Relaxed point defects in MgGaI3 (Pnma)

Each is one defect in a periodic cell, named by the atoms that it adds and removes. Nearby atoms may have rearranged, and its site needn't be the most stable one. Unless it was free, the lattice is the bulk crystal's, which may come from another functional.

One Ga vacancy (Ga11I36Mg12, net moment 1 μB), relaxed in r2SCAN:
59
Lattice="10.5902 0 0 21.1805 12.7509 0 21.1805 0 16.1602" pbc="T T T"
I 17.666 5.299 0.144
I 17.702 9.514 0.151
I 7.143 1.035 0.273
Mg 12.263 1.031 0.816
Mg 12.255 5.269 0.833
Mg 22.86 9.55 0.819
I 20.966 7.406 1.747
I 31.582 11.653 1.702
I 10.388 3.162 1.756
Ga 15.513 3.155 2.637
Ga 26.158 11.657 2.621
Ga 26.078 7.408 2.693
I 13.507 1.026 3.405
I 13.454 5.284 3.444
I 24.071 9.534 3.422
I 8.173 1.029 4.689
I 18.765 5.28 4.675
I 29.353 9.528 4.669
Ga 31.399 11.656 5.446
Ga 20.809 3.147 5.466
Ga 20.812 7.409 5.462
I 15.653 3.161 6.358
I 26.245 7.405 6.371
I 36.833 11.646 6.353
Mg 17.502 1.025 7.276
Mg 28.101 5.276 7.268
Mg 28.108 9.535 7.261
I 12.381 1.026 7.921
I 22.987 5.28 7.936
I 33.573 9.526 7.94
I 19.292 3.157 8.229
I 29.882 7.404 8.221
I 40.478 11.649 8.22
Mg 24.764 3.138 8.9
Mg 24.758 7.406 8.913
Mg 35.354 11.663 8.893
I 16.024 1.024 9.786
I 26.621 5.275 9.807
I 37.212 9.532 9.802
Ga 21.451 1.026 10.669
Ga 32.066 5.282 10.68
Ga 32.053 9.526 10.697
I 23.482 3.153 11.466
I 34.104 7.399 11.494
I 44.665 11.654 11.468
I 28.703 3.113 12.823
I 39.368 7.393 12.764
I 39.433 11.632 12.766
Ga 37.277 9.854 13.565
Ga 27.425 5.251 13.677
I 21.35 1.029 14.43
I 42.542 9.54 14.44
I 31.863 5.263 14.481
Mg 40.577 11.711 15.346
Mg 30.093 3.01 15.425
Mg 40.763 7.502 15.389
I 35.188 3.17 16.022
I 35.187 7.395 16.031
I 45.812 11.659 16.017
